Relaxed crystal structures

Sr3Ti3O8 (C2/m), relaxed in r2SCAN:
{"group": "C2/m", "cell": {"a": 9.632, "b": 5.54, "c": 6.757, "beta": 89.55}, "sites": [["Sr", "2a", 0, 0, 0], ["Sr", "4i", 0.3323, 0, 0.6672], ["Ti", "2c", 0, 0, 0.5], ["Ti", "4i", 0.3282, 0, 0.1777], ["O", "4e", 0.25, 0.25, 0], ["O", "4i", 0.179, 0, 0.3562], ["O", "8j", 0.0682, 0.2531, 0.6841]]}
